Relaxed point defects in TiS3 (P21/m)

Each is one defect in a periodic cell, named by the atoms that it adds and removes. Nearby atoms may have rearranged, and its site needn't be the most stable one. Unless it was free, the lattice is the bulk crystal's, which may come from another functional.

One Ti vacancy (S36Ti11, charge +2), loosely relaxed in r2SCAN+rVV10:
47
Lattice="3.8398 0 8.7501 9.9919 0 0.0166 0 10.2077 0" pbc="T T T"
S 1.498 9.24 1.348
S 6.608 9.345 1.442
S 4.718 2.573 1.458
S 9.819 2.591 1.478
S 1.664 5.903 1.479
S 6.667 5.947 1.513
S 4.647 5.963 1.538
S 9.654 5.962 1.542
S 6.739 2.55 1.552
S 4.585 9.368 1.562
S 1.724 2.41 1.822
S 9.619 9.466 1.82
Ti 5.67 0.853 2.998
Ti 5.68 4.247 3.013
Ti 5.657 7.665 3.005
Ti 10.688 4.227 3.099
Ti 10.652 7.662 3.079
S 8.133 0.758 3.904
S 3.183 0.961 3.891
S 8.179 4.207 3.928
S 3.175 4.293 3.936
S 8.162 7.615 3.941
S 3.15 7.698 3.914
S 5.68 2.54 4.776
S 5.668 5.964 4.796
S 5.666 9.38 4.766
S 10.673 5.954 4.9
S 10.678 9.234 4.935
S 10.652 2.674 4.957
Ti 3.09 9.472 5.638
Ti 8.237 2.452 5.657
Ti 3.115 2.621 5.712
Ti 8.145 5.897 5.704
Ti 3.188 6.018 5.71
Ti 8.219 9.311 5.711
S 4.232 7.722 7.136
S 7.177 0.844 7.208
S 9.189 0.784 7.225
S 4.173 0.87 7.162
S 7.149 4.207 7.21
S 9.154 4.204 7.198
S 4.203 4.276 7.201
S 9.188 7.555 7.204
S 12.152 0.927 7.258
S 12.183 4.358 7.267
S 7.181 7.649 7.269
S 12.225 7.742 7.28

One Ti vacancy (S36Ti11, charge -2), loosely relaxed in r2SCAN+rVV10:
47
Lattice="3.8398 0 8.7501 9.9919 0 0.0166 0 10.2077 0" pbc="T T T"
S 9.68 2.842 1.432
S 1.658 2.897 1.362
S 1.645 5.963 1.433
S 1.653 9.011 1.368
S 9.676 9.056 1.421
S 6.682 5.95 1.546
S 9.672 5.961 1.499
S 4.658 2.53 1.589
S 6.686 2.53 1.58
S 4.66 5.955 1.566
S 4.664 9.376 1.587
S 6.692 9.373 1.583
Ti 5.675 0.849 3.122
Ti 5.673 4.243 3.052
Ti 5.679 7.664 3.053
Ti 10.665 4.114 3.197
Ti 10.663 7.786 3.2
S 3.178 4.25 3.926
S 3.183 7.662 3.93
S 8.078 0.847 3.973
S 3.263 0.854 3.955
S 8.152 4.249 3.959
S 8.159 7.658 3.963
S 10.663 2.512 4.843
S 5.674 5.957 4.823
S 10.659 5.953 4.818
S 10.67 9.397 4.839
S 5.673 2.585 4.856
S 5.672 9.329 4.857
Ti 3.167 2.542 5.694
Ti 8.164 2.533 5.719
Ti 3.141 5.953 5.689
Ti 8.186 5.955 5.729
Ti 3.168 9.375 5.698
Ti 8.172 9.381 5.72
S 9.186 0.848 7.214
S 4.2 0.857 7.218
S 12.17 0.854 7.239
S 9.188 4.237 7.215
S 4.181 4.281 7.158
S 7.166 4.27 7.226
S 12.155 4.25 7.213
S 4.175 7.632 7.156
S 7.164 7.657 7.223
S 9.185 7.66 7.217
S 12.149 7.658 7.2
S 7.166 0.859 7.282

One Ti vacancy (S36Ti11, charge +1, atomic moments summing to 0.7 μB), loosely relaxed in r2SCAN+rVV10:
47
Lattice="3.8398 0 8.7501 9.9919 0 0.0166 0 10.2077 0" pbc="T T T"
S 1.482 9.245 1.349
S 6.595 9.347 1.443
S 4.734 2.572 1.459
S 9.826 2.589 1.473
S 1.663 5.911 1.507
S 6.672 5.948 1.518
S 4.652 5.957 1.535
S 6.756 2.552 1.566
S 9.656 5.95 1.559
S 4.572 9.364 1.571
S 1.743 2.429 1.773
S 9.594 9.452 1.78
Ti 5.664 0.852 3.01
Ti 5.679 4.25 3.022
Ti 5.655 7.66 3.01
Ti 10.694 4.199 3.129
Ti 10.631 7.693 3.109
S 8.127 0.77 3.914
S 3.19 0.94 3.898
S 8.177 4.213 3.935
S 3.184 4.282 3.941
S 8.149 7.625 3.948
S 3.15 7.694 3.914
S 5.695 2.539 4.775
S 5.669 5.964 4.803
S 5.655 9.381 4.764
S 10.668 2.603 4.924
S 10.672 5.957 4.867
S 10.673 9.307 4.907
Ti 8.237 2.49 5.685
Ti 3.132 2.596 5.708
Ti 8.157 5.924 5.713
Ti 3.183 6.001 5.707
Ti 8.203 9.329 5.715
Ti 3.106 9.437 5.661
S 4.221 7.715 7.14
S 7.178 0.836 7.208
S 9.196 0.799 7.216
S 4.179 0.876 7.165
S 7.152 4.208 7.198
S 9.167 4.21 7.205
S 4.204 4.285 7.191
S 7.168 7.64 7.249
S 9.186 7.593 7.206
S 12.153 0.91 7.251
S 12.178 4.329 7.254
S 12.205 7.731 7.268

One Ti vacancy (S36Ti11, charge -1, atomic moments summing to 0.7 μB), loosely relaxed in r2SCAN+rVV10:
47
Lattice="3.8398 0 8.7501 9.9919 0 0.0166 0 10.2077 0" pbc="T T T"
S 1.656 2.866 1.375
S 1.638 5.948 1.418
S 1.621 9.07 1.397
S 9.663 9.101 1.45
S 9.701 2.77 1.482
S 6.678 5.95 1.541
S 9.665 5.971 1.495
S 4.668 2.529 1.572
S 6.691 2.533 1.564
S 4.658 5.949 1.565
S 4.653 9.371 1.574
S 6.675 9.373 1.559
Ti 5.681 4.238 3.043
Ti 5.673 7.666 3.041
Ti 5.676 0.849 3.106
Ti 10.663 4.144 3.208
Ti 10.662 7.755 3.206
S 3.244 0.872 3.936
S 3.182 4.257 3.935
S 3.173 7.668 3.929
S 8.097 0.83 3.959
S 8.162 4.242 3.964
S 8.152 7.648 3.968
S 10.679 2.523 4.836
S 5.685 2.57 4.843
S 5.672 5.956 4.815
S 10.659 5.955 4.836
S 5.669 9.341 4.84
S 10.659 9.389 4.829
Ti 3.152 2.549 5.704
Ti 8.193 2.516 5.715
Ti 8.18 5.948 5.741
Ti 3.142 5.967 5.699
Ti 3.143 9.399 5.683
Ti 8.187 9.371 5.731
S 4.197 4.282 7.147
S 4.182 7.656 7.139
S 9.192 0.837 7.226
S 4.191 0.86 7.207
S 12.161 0.866 7.245
S 7.174 4.247 7.228
S 9.195 4.225 7.209
S 12.17 4.266 7.24
S 9.184 7.649 7.226
S 7.162 7.653 7.234
S 12.157 7.682 7.212
S 7.171 0.849 7.27

One S vacancy (S35Ti12, charge +2), loosely relaxed in r2SCAN+rVV10:
47
Lattice="3.8398 0 8.7501 9.9919 0 0.0166 0 10.2077 0" pbc="T T T"
S 6.672 2.584 1.5
S 9.652 2.587 1.523
S 1.679 5.957 1.536
S 6.676 5.955 1.55
S 6.674 9.324 1.501
S 9.656 9.328 1.518
S 1.683 2.497 1.585
S 4.654 2.493 1.6
S 4.655 5.952 1.551
S 9.648 5.957 1.581
S 1.685 9.419 1.591
S 4.654 9.41 1.6
Ti 5.84 0.85 3.024
Ti 10.492 0.852 3.04
Ti 5.664 4.254 3.038
Ti 5.665 7.653 3.039
Ti 10.666 4.253 3.053
Ti 10.669 7.655 3.053
S 8.166 0.85 3.925
S 3.17 4.212 3.924
S 8.162 4.235 3.946
S 3.167 7.697 3.921
S 8.162 7.673 3.946
S 5.568 2.504 4.796
S 10.766 2.506 4.809
S 5.653 5.956 4.822
S 10.676 5.956 4.833
S 5.566 9.408 4.793
S 10.762 9.409 4.809
Ti 8.161 2.555 5.731
Ti 3.167 5.959 5.698
Ti 8.16 5.957 5.716
Ti 8.161 9.359 5.731
Ti 3.171 2.665 5.8
Ti 3.171 9.248 5.794
S 4.177 0.846 7.149
S 7.149 0.852 7.211
S 9.169 0.855 7.214
S 12.142 0.855 7.162
S 7.156 4.244 7.218
S 9.177 4.248 7.203
S 4.188 4.288 7.233
S 4.186 7.625 7.236
S 7.154 7.668 7.216
S 9.174 7.668 7.207
S 12.15 4.29 7.262
S 12.149 7.629 7.262

One S vacancy (S35Ti12, charge +1, atomic moments summing to 0.7 μB), loosely relaxed in r2SCAN+rVV10:
47
Lattice="3.8398 0 8.7501 9.9919 0 0.0166 0 10.2077 0" pbc="T T T"
S 6.67 2.576 1.503
S 9.655 2.582 1.526
S 1.673 5.959 1.528
S 4.661 5.953 1.548
S 6.681 5.955 1.549
S 6.671 9.329 1.502
S 9.655 9.329 1.521
S 1.687 2.499 1.6
S 4.65 2.495 1.615
S 9.645 5.959 1.576
S 1.686 9.414 1.599
S 4.65 9.408 1.611
Ti 5.821 0.849 3.046
Ti 5.666 4.251 3.041
Ti 5.667 7.656 3.041
Ti 10.505 0.849 3.053
Ti 10.667 4.253 3.052
Ti 10.666 7.657 3.053
S 3.169 4.215 3.915
S 8.164 4.239 3.944
S 3.167 7.688 3.924
S 8.161 7.668 3.946
S 8.165 0.85 3.952
S 5.599 2.511 4.794
S 10.737 2.512 4.807
S 5.659 5.956 4.818
S 10.672 5.959 4.831
S 5.596 9.402 4.794
S 10.731 9.404 4.808
Ti 8.159 2.561 5.728
Ti 3.169 5.945 5.702
Ti 8.161 5.955 5.716
Ti 8.162 9.357 5.728
Ti 3.173 2.604 5.759
Ti 3.173 9.321 5.752
S 4.176 0.851 7.187
S 7.148 0.855 7.212
S 9.168 0.854 7.212
S 12.144 0.861 7.192
S 9.177 4.249 7.209
S 4.189 4.264 7.221
S 7.156 4.251 7.223
S 4.183 7.642 7.21
S 12.149 7.649 7.231
S 7.152 7.665 7.215
S 9.173 7.661 7.209
S 12.154 4.268 7.251

One interstitial Ti atom (S36Ti13, charge +2), relaxed in r2SCAN+rVV10:
49
Lattice="3.8398 0 8.7501 9.9919 0 0.0166 0 10.2077 0" pbc="T T T"
S 1.636 5.851 1.448
Ti 3.15 7.659 1.426
S 1.627 9.457 1.438
S 4.671 5.855 1.474
S 4.671 9.457 1.467
S 6.675 2.547 1.568
S 9.617 2.549 1.567
S 1.644 2.551 1.574
S 4.656 2.552 1.591
S 6.735 5.989 1.611
S 9.565 6 1.597
S 6.738 9.312 1.611
S 9.555 9.302 1.61
Ti 5.673 0.871 3.075
Ti 10.62 0.869 3.078
Ti 5.671 4.228 3.077
Ti 10.62 4.226 3.082
Ti 5.718 7.654 3.099
Ti 10.575 7.653 3.11
S 3.147 0.853 3.92
S 3.144 4.249 3.921
S 3.133 7.656 3.867
S 8.146 0.852 3.975
S 8.15 4.251 3.978
S 8.115 7.653 4.04
S 5.634 5.95 4.848
S 10.639 5.947 4.848
S 5.635 9.364 4.847
S 10.64 9.367 4.848
S 10.629 2.55 4.856
S 5.658 2.554 4.852
Ti 3.144 2.553 5.706
Ti 3.142 5.924 5.709
Ti 3.143 9.392 5.71
Ti 8.147 2.553 5.759
Ti 8.118 5.916 5.768
Ti 8.118 9.399 5.763
S 4.177 7.655 7.132
S 4.149 0.854 7.205
S 12.12 0.855 7.221
S 4.147 4.255 7.203
S 12.119 4.256 7.22
S 9.167 7.654 7.191
S 12.147 7.661 7.207
S 9.145 0.846 7.259
S 7.123 0.876 7.262
S 7.122 4.235 7.26
S 9.144 4.249 7.263
S 7.154 7.66 7.488

One interstitial Ti atom (S36Ti13, charge +4), loosely relaxed in r2SCAN+rVV10:
49
Lattice="3.8398 0 8.7501 9.9919 0 0.0166 0 10.2077 0" pbc="T T T"
Ti 3.121 7.654 1.284
S 1.593 5.834 1.399
S 1.596 9.461 1.399
S 4.646 5.826 1.466
S 4.659 9.469 1.453
S 1.652 2.547 1.566
S 4.658 2.546 1.566
S 6.677 2.524 1.566
S 9.627 2.584 1.579
S 6.664 5.991 1.574
S 6.676 9.294 1.585
S 9.576 6.027 1.682
S 9.58 9.312 1.67
Ti 5.667 0.872 3.086
Ti 10.636 0.913 3.098
Ti 5.664 4.185 3.085
Ti 10.631 4.229 3.107
Ti 5.664 7.637 3.118
Ti 10.62 7.667 3.177
S 3.134 7.664 3.849
S 3.145 0.865 3.93
S 3.156 4.251 3.933
S 8.153 0.854 3.961
S 8.138 4.241 3.966
S 8.095 7.643 4.01
S 5.65 5.937 4.842
S 5.663 9.358 4.841
S 5.674 2.54 4.858
S 10.627 2.56 4.878
S 10.634 5.946 4.871
S 10.635 9.383 4.865
Ti 3.146 2.559 5.72
Ti 3.149 5.927 5.712
Ti 3.143 9.405 5.71
Ti 8.153 2.548 5.765
Ti 8.113 5.884 5.762
Ti 8.13 9.424 5.751
S 4.201 7.681 7.105
S 4.172 0.869 7.194
S 4.165 4.276 7.2
S 12.139 4.251 7.242
S 12.175 7.648 7.232
S 9.157 7.673 7.165
S 12.146 0.841 7.251
S 7.136 0.852 7.271
S 9.158 0.863 7.254
S 7.125 4.209 7.268
S 9.147 4.265 7.26
S 7.144 7.631 7.507

One interstitial Ti atom (S36Ti13, charge -2, atomic moments summing to 1.5 μB), relaxed in r2SCAN+rVV10:
49
Lattice="3.8398 0 8.7501 9.9919 0 0.0166 0 10.2077 0" pbc="T T T"
Ti 5.156 7.761 0.32
S 1.635 2.542 1.502
S 4.624 2.532 1.539
S 6.638 2.55 1.536
S 9.607 2.557 1.536
S 1.646 5.95 1.515
S 6.653 6.065 1.497
S 6.782 9.225 1.549
S 1.681 9.343 1.528
S 4.341 5.945 1.622
S 9.538 5.956 1.58
S 9.472 9.334 1.571
S 4.168 9.334 1.721
Ti 5.619 0.74 2.963
Ti 10.616 0.795 2.983
Ti 5.624 4.285 3.04
Ti 10.635 4.266 3.022
Ti 10.611 7.672 2.991
Ti 5.577 7.682 3.106
S 8.148 0.812 3.949
S 3.155 4.255 3.945
S 3.141 0.843 3.954
S 8.144 4.299 3.954
S 3.127 7.643 3.984
S 8.175 7.648 4.004
S 5.654 2.526 4.761
S 10.643 2.545 4.789
S 5.664 5.936 4.844
S 10.682 5.927 4.791
S 5.658 9.381 4.849
S 10.673 9.394 4.791
Ti 3.16 2.546 5.692
Ti 8.156 2.55 5.661
Ti 3.201 5.986 5.767
Ti 8.23 6.022 5.812
Ti 3.195 9.327 5.761
Ti 8.226 9.311 5.796
S 9.766 7.663 6.894
S 4.177 0.866 7.22
S 7.166 0.881 7.206
S 9.184 0.867 7.235
S 12.15 0.854 7.234
S 4.193 4.22 7.207
S 9.194 4.216 7.218
S 7.175 4.264 7.212
S 12.164 4.257 7.242
S 4.339 7.653 7.186
S 12.172 7.659 7.233
S 7.129 7.689 7.352

One interstitial Ti atom (S36Ti13, charge -4), loosely relaxed in r2SCAN+rVV10:
49
Lattice="3.8398 0 8.7501 9.9919 0 0.0166 0 10.2077 0" pbc="T T T"
Ti 0.197 7.653 0.375
S 1.65 2.546 1.527
S 6.643 2.545 1.51
S 9.63 2.546 1.545
S 4.623 2.557 1.536
S 6.714 5.961 1.54
S 6.71 9.342 1.539
S 4.491 5.974 1.566
S 1.793 6.084 1.569
S 1.794 9.214 1.562
S 4.485 9.34 1.566
S 9.205 5.977 1.708
S 9.201 9.325 1.707
Ti 10.618 0.713 2.974
Ti 5.642 0.786 2.985
Ti 5.648 4.316 2.987
Ti 10.613 4.384 2.979
Ti 5.628 7.655 2.955
Ti 10.583 7.654 3.112
S 3.178 0.8 3.955
S 8.158 0.841 3.963
S 3.183 4.309 3.961
S 8.158 4.266 3.965
S 3.212 7.657 4.025
S 8.143 7.657 4.003
S 10.677 2.551 4.737
S 5.675 2.554 4.766
S 5.71 5.934 4.786
S 5.706 9.383 4.785
S 10.68 5.939 4.865
S 10.678 9.373 4.865
Ti 3.199 2.553 5.646
Ti 8.191 2.554 5.687
Ti 3.283 6.03 5.812
Ti 8.226 6.004 5.781
Ti 3.277 9.294 5.816
Ti 8.223 9.32 5.78
S 4.809 7.655 6.932
S 4.234 0.874 7.226
S 7.192 0.866 7.236
S 9.213 0.875 7.214
S 12.206 0.881 7.228
S 4.229 4.211 7.23
S 9.21 4.222 7.216
S 7.19 4.262 7.233
S 12.202 4.26 7.211
S 7.185 7.666 7.224
S 9.376 7.66 7.199
S 12.164 7.662 7.365

One interstitial Ti atom (S36Ti13, charge +3, atomic moments summing to 0.8 μB), relaxed in r2SCAN+rVV10:
49
Lattice="3.8398 0 8.7501 9.9919 0 0.0166 0 10.2077 0" pbc="T T T"
S 1.611 5.833 1.423
Ti 3.145 7.657 1.364
S 1.603 9.471 1.408
S 4.683 5.832 1.458
S 4.683 9.478 1.454
S 1.647 2.549 1.571
S 6.676 2.546 1.57
S 4.656 2.55 1.588
S 9.619 2.555 1.57
S 6.701 5.994 1.604
S 9.587 6.003 1.61
S 6.702 9.309 1.602
S 9.58 9.305 1.62
Ti 5.676 0.888 3.091
Ti 10.622 0.893 3.092
Ti 5.672 4.205 3.092
Ti 10.621 4.21 3.093
Ti 5.707 7.651 3.132
Ti 10.579 7.654 3.149
S 3.137 7.657 3.848
S 3.147 0.855 3.923
S 3.147 4.248 3.924
S 8.151 0.856 3.966
S 8.15 4.246 3.969
S 8.116 7.651 4.018
S 5.661 2.552 4.866
S 10.629 2.551 4.872
S 5.639 5.945 4.852
S 10.638 5.94 4.854
S 5.643 9.368 4.851
S 10.64 9.372 4.852
Ti 3.145 2.553 5.718
Ti 3.145 5.922 5.713
Ti 3.146 9.395 5.714
Ti 8.146 2.553 5.761
Ti 8.116 5.898 5.764
Ti 8.119 9.416 5.758
S 4.182 7.659 7.127
S 4.152 0.856 7.211
S 12.124 0.851 7.231
S 4.15 4.259 7.21
S 12.122 4.256 7.229
S 9.162 7.658 7.164
S 12.152 7.658 7.209
S 7.123 0.874 7.262
S 9.146 0.851 7.257
S 7.121 4.228 7.262
S 9.144 4.251 7.26
S 7.151 7.655 7.495

One interstitial Ti atom (S36Ti13, charge +1, atomic moments summing to 0.8 μB), relaxed in r2SCAN+rVV10:
49
Lattice="3.8398 0 8.7501 9.9919 0 0.0166 0 10.2077 0" pbc="T T T"
Ti 3.143 7.659 1.409
S 1.623 9.452 1.433
S 1.635 5.853 1.469
S 4.67 5.86 1.47
S 4.663 9.451 1.492
S 1.64 2.543 1.566
S 6.676 2.548 1.558
S 4.657 2.554 1.585
S 9.613 2.552 1.559
S 6.743 5.987 1.615
S 9.555 6.002 1.592
S 6.747 9.307 1.599
S 9.541 9.307 1.617
Ti 5.678 0.87 3.071
Ti 10.614 0.868 3.078
Ti 5.672 4.228 3.077
Ti 10.616 4.224 3.08
Ti 10.568 7.644 3.109
Ti 5.718 7.659 3.097
S 3.147 0.855 3.918
S 3.145 4.252 3.919
S 3.139 7.658 3.866
S 8.144 0.856 3.974
S 8.149 4.253 3.977
S 8.113 7.657 4.045
S 5.636 5.947 4.848
S 10.641 9.363 4.849
S 10.633 2.548 4.86
S 5.654 2.55 4.853
S 10.633 5.945 4.852
S 5.644 9.366 4.85
Ti 3.145 2.552 5.705
Ti 3.144 5.924 5.707
Ti 3.147 9.394 5.706
Ti 8.148 2.552 5.758
Ti 8.117 5.914 5.769
Ti 8.12 9.402 5.767
S 4.181 7.654 7.128
S 4.152 0.851 7.207
S 12.123 0.857 7.222
S 4.15 4.253 7.204
S 12.122 4.259 7.223
S 9.17 7.655 7.191
S 12.151 7.665 7.209
S 7.126 0.88 7.267
S 9.148 0.85 7.263
S 7.122 4.233 7.263
S 9.144 4.248 7.265
S 7.154 7.658 7.489

One interstitial Ti atom (S36Ti13, charge -1, atomic moments summing to 0.8 μB), loosely relaxed in r2SCAN+rVV10:
49
Lattice="3.8398 0 8.7501 9.9919 0 0.0166 0 10.2077 0" pbc="T T T"
Ti 5.159 7.875 0.271
S 6.537 6.03 1.383
S 1.641 2.537 1.508
S 9.612 2.557 1.537
S 1.583 5.941 1.47
S 1.672 9.346 1.523
S 6.782 9.255 1.529
S 6.648 2.55 1.57
S 4.633 2.562 1.567
S 4.488 5.948 1.572
S 9.558 5.933 1.602
S 9.479 9.329 1.566
S 4.144 9.366 1.733
Ti 5.617 0.734 2.963
Ti 10.617 0.798 2.978
Ti 10.64 4.235 3.046
Ti 10.612 7.685 3.004
Ti 5.588 7.72 3.089
Ti 5.646 4.162 3.17
S 8.149 0.823 3.948
S 3.162 4.244 3.948
S 3.137 0.846 3.959
S 8.139 4.286 3.967
S 3.132 7.635 3.968
S 8.162 7.65 3.98
S 5.656 2.484 4.822
S 10.644 2.536 4.805
S 5.674 5.943 4.828
S 10.684 5.925 4.783
S 5.658 9.386 4.849
S 10.673 9.397 4.788
Ti 3.151 2.538 5.708
Ti 8.167 2.543 5.686
Ti 3.204 5.98 5.76
Ti 8.22 6.028 5.808
Ti 3.192 9.328 5.755
Ti 8.218 9.324 5.781
S 9.761 7.669 6.859
S 12.146 0.845 7.242
S 4.171 0.853 7.227
S 7.166 0.887 7.219
S 4.194 4.217 7.21
S 9.194 4.222 7.219
S 7.175 4.28 7.219
S 12.165 4.259 7.242
S 4.332 7.649 7.185
S 12.179 7.654 7.227
S 9.184 0.85 7.25
S 7.117 7.728 7.341

One interstitial Ti atom (S36Ti13, charge -3, atomic moments summing to 0.8 μB), loosely relaxed in r2SCAN+rVV10:
49
Lattice="3.8398 0 8.7501 9.9919 0 0.0166 0 10.2077 0" pbc="T T T"
Ti 0.208 7.655 0.375
S 1.655 2.55 1.519
S 6.645 2.546 1.512
S 9.632 2.544 1.534
S 4.626 2.557 1.536
S 6.709 5.959 1.541
S 6.707 9.346 1.541
S 4.495 5.973 1.569
S 1.804 6.092 1.571
S 1.804 9.214 1.564
S 4.491 9.342 1.568
S 9.208 5.98 1.706
S 9.205 9.32 1.714
Ti 10.626 0.741 2.975
Ti 5.643 0.791 2.985
Ti 5.648 4.31 2.987
Ti 10.62 4.364 2.974
Ti 5.628 7.655 2.954
Ti 10.594 7.655 3.132
S 3.175 0.805 3.951
S 8.161 0.841 3.964
S 3.178 4.304 3.955
S 8.163 4.263 3.963
S 3.207 7.658 4.026
S 8.142 7.655 4.01
S 10.677 2.552 4.739
S 5.675 2.555 4.768
S 5.707 5.933 4.787
S 5.705 9.386 4.786
S 10.679 5.926 4.863
S 10.677 9.385 4.863
Ti 3.195 2.554 5.646
Ti 8.188 2.554 5.692
Ti 3.275 6.018 5.809
Ti 8.221 5.995 5.782
Ti 3.269 9.3 5.811
Ti 8.217 9.324 5.781
S 4.8 7.657 6.925
S 4.229 0.876 7.218
S 7.191 0.866 7.235
S 9.211 0.874 7.218
S 12.201 0.88 7.227
S 4.225 4.214 7.226
S 9.209 4.221 7.222
S 7.188 4.259 7.231
S 12.199 4.257 7.215
S 7.19 7.662 7.229
S 9.37 7.656 7.193
S 12.165 7.661 7.368

One interstitial S atom (S37Ti12, charge +2), loosely relaxed in r2SCAN+rVV10:
49
Lattice="3.8398 0 8.7501 9.9919 0 0.0166 0 10.2077 0" pbc="T T T"
S 1.62 9.89 1.253
S 1.689 5.518 1.379
S 1.619 2.61 1.544
S 6.658 2.556 1.518
S 4.737 5.946 1.496
S 6.753 5.918 1.506
S 9.719 5.932 1.546
S 4.712 9.366 1.512
S 6.732 9.393 1.494
S 4.639 2.55 1.563
S 9.602 2.536 1.573
S 9.703 9.31 1.564
S 2.297 7.659 2.179
Ti 5.677 0.854 3.033
Ti 5.68 4.246 3.037
Ti 5.746 7.653 2.961
Ti 10.612 0.877 3.063
Ti 10.599 4.207 3.106
Ti 10.18 7.657 3.463
S 3.164 0.836 3.921
S 3.168 4.252 3.928
S 3.462 7.632 3.87
S 7.987 7.654 3.948
S 8.16 0.838 3.95
S 8.155 4.263 3.956
S 5.67 2.553 4.818
S 5.676 5.938 4.822
S 5.676 9.372 4.814
S 10.653 2.546 4.868
S 10.707 5.922 4.885
S 10.71 9.393 4.885
Ti 3.18 2.549 5.697
Ti 8.165 2.556 5.72
Ti 3.198 5.893 5.736
Ti 3.203 9.406 5.733
Ti 8.147 5.929 5.768
Ti 8.145 9.386 5.762
S 4.2 0.872 7.192
S 7.155 0.878 7.221
S 9.175 0.85 7.224
S 12.172 0.854 7.241
S 4.206 4.232 7.208
S 7.158 4.248 7.23
S 9.178 4.246 7.224
S 12.178 4.24 7.248
S 4.204 7.648 7.172
S 7.149 7.667 7.249
S 9.168 7.654 7.219
S 12.178 7.654 7.191

One interstitial S atom (S37Ti12, charge +4), loosely relaxed in r2SCAN+rVV10:
49
Lattice="3.8398 0 8.7501 9.9919 0 0.0166 0 10.2077 0" pbc="T T T"
S 1.249 9.333 1.177
S 6.676 9.356 1.43
S 4.676 2.554 1.526
S 6.692 2.585 1.517
S 9.57 2.642 1.472
S 4.676 5.948 1.523
S 6.692 5.932 1.522
S 9.581 5.863 1.48
S 1.61 2.553 1.569
S 1.622 5.915 1.563
S 4.633 9.354 1.564
S 9.33 9.331 1.744
Ti 5.775 0.863 2.985
Ti 10.37 1.018 2.992
Ti 5.659 4.253 3.033
Ti 10.424 7.484 2.991
Ti 5.754 7.635 2.995
Ti 10.608 4.252 3.079
S 2.599 9.444 3.205
S 3.123 4.253 3.947
S 3.466 7.539 3.947
S 8.118 0.872 3.97
S 3.546 0.996 3.992
S 8.138 4.244 3.978
S 8.133 7.62 3.976
S 11.009 9.37 4.611
S 10.65 2.514 4.843
S 5.622 2.584 4.834
S 5.623 5.933 4.835
S 5.712 9.351 4.848
S 10.641 5.984 4.851
Ti 3.138 2.616 5.814
Ti 8.152 2.564 5.769
Ti 3.157 5.914 5.795
Ti 8.147 5.929 5.769
Ti 7.994 9.343 5.768
Ti 3.376 9.361 5.864
S 9.218 0.79 7.134
S 9.199 7.697 7.159
S 12.22 0.828 7.3
S 4.254 0.916 7.261
S 7.203 0.866 7.314
S 7.133 4.24 7.251
S 9.154 4.244 7.262
S 4.143 4.266 7.268
S 12.102 4.272 7.3
S 4.243 7.614 7.277
S 7.182 7.62 7.304
S 12.207 7.685 7.274

One interstitial S atom (S37Ti12, charge -2), loosely relaxed in r2SCAN+rVV10:
49
Lattice="3.8398 0 8.7501 9.9919 0 0.0166 0 10.2077 0" pbc="T T T"
S 1.451 5.765 1.233
S 3.08 6.936 1.306
S 4.785 5.854 1.439
S 6.691 2.578 1.515
S 9.62 2.571 1.516
S 1.641 2.533 1.559
S 4.677 2.541 1.577
S 7.057 6.002 1.587
S 9.198 5.978 1.633
S 1.768 9.393 1.649
S 6.945 9.392 1.612
S 9.289 9.422 1.606
S 4.541 9.377 1.662
Ti 10.47 7.75 2.858
Ti 5.712 0.787 2.99
Ti 10.588 0.775 2.985
Ti 5.785 7.724 2.963
Ti 5.717 4.251 3.071
Ti 10.581 4.256 3.06
S 3.183 0.866 3.943
S 3.169 4.286 3.891
S 8.161 0.891 3.975
S 8.163 4.231 3.981
S 3.318 7.684 4.002
S 8.168 7.706 3.977
S 10.672 6.028 4.736
S 5.681 2.562 4.816
S 10.662 2.557 4.807
S 5.721 5.981 4.799
S 10.644 9.335 4.796
S 5.708 9.388 4.836
Ti 3.169 2.568 5.668
Ti 3.226 6.012 5.682
Ti 8.197 5.985 5.7
Ti 3.224 9.375 5.694
Ti 8.191 9.4 5.727
Ti 8.174 2.559 5.754
S 4.215 4.255 7.123
S 7.125 7.697 7.079
S 4.189 0.888 7.196
S 12.164 0.872 7.212
S 9.234 4.267 7.179
S 12.184 4.303 7.209
S 12.145 7.689 7.156
S 7.18 0.872 7.268
S 9.203 0.871 7.252
S 7.209 4.312 7.266
S 4.167 7.679 7.291
S 9.139 7.67 7.279

Ti in place of one S atom (S35Ti13, charge +2), relaxed in r2SCAN+rVV10:
48
Lattice="3.8398 0 8.7501 9.9919 0 0.0166 0 10.2077 0" pbc="T T T"
Ti 8.265 0.829 1.028
S 6.725 2.652 1.388
S 9.736 2.667 1.388
S 6.738 9.265 1.398
S 9.725 9.251 1.425
S 4.676 2.485 1.547
S 1.697 5.945 1.491
S 4.678 5.946 1.528
S 6.696 5.963 1.529
S 1.786 2.498 1.58
S 9.671 5.961 1.558
S 1.807 9.401 1.575
S 4.653 9.41 1.556
Ti 5.699 0.846 3.042
Ti 5.691 4.27 3.027
Ti 10.69 4.277 3.038
Ti 5.688 7.641 3.024
Ti 10.695 7.638 3.034
Ti 10.716 0.847 3.063
S 8.196 0.853 3.817
S 3.18 4.282 3.885
S 8.181 4.251 3.897
S 3.184 7.632 3.891
S 8.183 7.661 3.898
S 3.199 0.849 3.977
S 5.67 2.539 4.816
S 10.681 2.554 4.817
S 5.674 5.956 4.802
S 10.693 5.957 4.813
S 5.676 9.373 4.818
S 10.683 9.358 4.821
Ti 3.143 2.633 5.639
Ti 3.142 9.281 5.648
Ti 8.178 2.566 5.689
Ti 3.191 5.957 5.692
Ti 8.179 5.958 5.684
Ti 8.18 9.349 5.689
S 7.142 0.859 7.138
S 9.182 0.851 7.172
S 4.185 4.197 7.18
S 7.165 4.261 7.177
S 9.184 4.253 7.179
S 12.161 4.269 7.207
S 12.154 7.641 7.204
S 4.178 7.704 7.195
S 7.162 7.663 7.173
S 9.18 7.658 7.183
S 12.746 0.85 7.36
